Relaxed structures: Fd-3m C(110) on F-43m YNiSb(110)

3 cells of C(110) on 1 of YNiSb(110), with [1-1-2] along [1-10]; the film is strained by +2.4% and +2.4% in the plane and −0.3% along its normal. The learned potential PET-MAD placed the film on the substrate, for up to three pairs of terminations. DFT then relaxed up to 6 Å on each side of the interface, with the rest of the substrate held and the rest of the film rigid, and the same atoms of each slab alone.

The interface (C66H6Ni10Sb10Y10), relaxed in r2SCAN+rVV10:
102
Lattice="4.4633 0 0 0 6.312 0 0 0 50.4" pbc="T T F"
Sb 2.232 0.065 7.395
Y 2.229 3.201 7.456
Ni 4.46 1.512 7.646
Sb 4.461 3.168 9.681
Ni 2.231 4.711 9.698
Y 0.001 6.306 9.704
Sb 2.232 0 11.931
Ni 0 1.578 11.931
Y 2.232 3.156 11.931
Y 0 0 14.162
Sb 0 3.156 14.162
Ni 2.232 4.734 14.162
Sb 2.232 0 16.394
Ni 0 1.578 16.394
Y 2.232 3.156 16.394
Y 0 0 18.625
Sb 0 3.156 18.625
Ni 2.232 4.734 18.625
Sb 2.232 0 20.857
Ni 0 1.578 20.857
Y 2.232 3.156 20.857
Sb 0.005 3.154 23.114
Ni 2.226 4.712 23.082
Y 4.451 6.304 23.07
Sb 2.189 0.057 25.262
Ni 4.45 1.564 25.304
Y 2.261 3.232 25.373
Sb 0.088 2.86 27.504
Y 4.319 6.044 27.599
Ni 2.245 4.079 28.246
C 2.38 0.918 29.546
C 1.017 0.306 29.593
C 3.886 2.97 29.648
C 3.894 4.496 29.606
C 0.953 5.064 29.565
C 2.497 2.382 29.651
C 3.206 0.327 30.778
C 0.21 0.844 30.789
C 0.237 2.409 30.81
C 1.682 2.965 30.811
C 1.687 4.529 30.817
C 3.165 5.072 30.81
C 0.953 0.324 32.065
C 2.437 0.856 32.054
C 2.447 2.424 32.073
C 3.927 2.958 32.067
C 3.924 4.541 32.07
C 0.945 5.063 32.069
C 3.183 0.327 33.321
C 0.209 0.852 33.321
C 0.208 2.431 33.321
C 1.696 2.956 33.321
C 1.695 4.535 33.321
C 3.184 5.06 33.321
C 0.951 0.327 34.576
C 2.44 0.852 34.576
C 2.439 2.431 34.576
C 3.928 2.956 34.576
C 3.927 4.535 34.576
C 0.953 5.06 34.576
C 3.183 0.327 35.831
C 0.209 0.852 35.831
C 0.208 2.431 35.831
C 1.696 2.956 35.831
C 1.695 4.535 35.831
C 3.184 5.06 35.831
C 0.951 0.327 37.085
C 2.44 0.852 37.086
C 2.439 2.431 37.085
C 3.928 2.956 37.086
C 3.927 4.535 37.085
C 0.953 5.06 37.086
C 3.183 0.327 38.34
C 0.209 0.852 38.341
C 0.208 2.431 38.34
C 1.696 2.956 38.341
C 1.695 4.535 38.34
C 3.184 5.06 38.341
C 0.951 0.327 39.59
C 2.441 0.852 39.591
C 2.439 2.431 39.59
C 3.928 2.956 39.591
C 3.927 4.535 39.59
C 0.953 5.06 39.591
C 3.187 0.324 40.844
C 0.205 0.855 40.844
C 0.212 2.428 40.844
C 1.693 2.959 40.844
C 1.7 4.532 40.844
C 3.18 5.063 40.844
C 0.973 0.312 42.06
C 2.42 0.867 42.061
C 2.461 2.416 42.06
C 3.908 2.971 42.061
C 3.949 4.52 42.06
C 0.932 5.075 42.061
H 2.902 0.527 42.981
H 0.491 0.653 42.98
H 4.39 2.631 42.981
H 1.979 2.757 42.98
H 1.414 4.735 42.981
H 3.467 4.861 42.98

The strained slab of Fd-3m C(110) alone (C66H6), relaxed in r2SCAN+rVV10:
72
Lattice="4.4633 0 0 0 6.312 0 0 0 26.88" pbc="T T F"
C 0.928 0.23 6.826
C 2.218 0.897 6.824
C 2.415 2.336 6.827
C 3.707 2.999 6.826
C 3.903 4.438 6.827
C 0.731 5.104 6.823
C 3.092 0.279 7.851
C 0.056 0.847 7.854
C 0.116 2.382 7.854
C 1.542 2.953 7.854
C 1.604 4.487 7.85
C 3.031 5.056 7.855
C 2.315 0.826 9.149
C 0.829 5.036 9.148
C 0.832 0.299 9.153
C 2.32 2.401 9.151
C 3.803 2.932 9.15
C 3.809 4.507 9.151
C 3.058 0.301 10.399
C 0.084 0.827 10.399
C 0.083 2.405 10.399
C 1.572 2.931 10.399
C 1.571 4.509 10.399
C 3.06 5.035 10.399
C 0.827 0.301 11.653
C 2.316 0.827 11.654
C 2.315 2.405 11.653
C 3.803 2.931 11.654
C 3.802 4.509 11.653
C 0.828 5.035 11.654
C 3.058 0.301 12.908
C 0.084 0.827 12.908
C 0.083 2.405 12.908
C 1.572 2.931 12.908
C 1.571 4.509 12.908
C 3.06 5.035 12.908
C 0.827 0.301 14.163
C 2.316 0.827 14.163
C 2.315 2.405 14.163
C 3.803 2.931 14.163
C 3.802 4.509 14.163
C 0.828 5.035 14.163
C 3.058 0.301 15.418
C 0.084 0.827 15.418
C 0.083 2.405 15.418
C 1.572 2.931 15.418
C 1.571 4.509 15.418
C 3.06 5.035 15.418
C 0.827 0.301 16.668
C 2.316 0.827 16.668
C 2.314 2.405 16.668
C 3.804 2.931 16.668
C 3.802 4.509 16.668
C 0.828 5.035 16.668
C 3.063 0.298 17.921
C 0.08 0.829 17.921
C 0.087 2.402 17.921
C 1.568 2.933 17.921
C 1.575 4.506 17.921
C 3.056 5.037 17.921
C 0.849 0.286 19.137
C 2.295 0.841 19.138
C 2.336 2.39 19.137
C 3.783 2.945 19.138
C 3.824 4.495 19.137
C 0.808 5.05 19.138
H 2.777 0.501 20.059
H 0.367 0.627 20.057
H 4.265 2.605 20.059
H 1.854 2.731 20.057
H 1.29 4.709 20.059
H 3.342 4.835 20.057
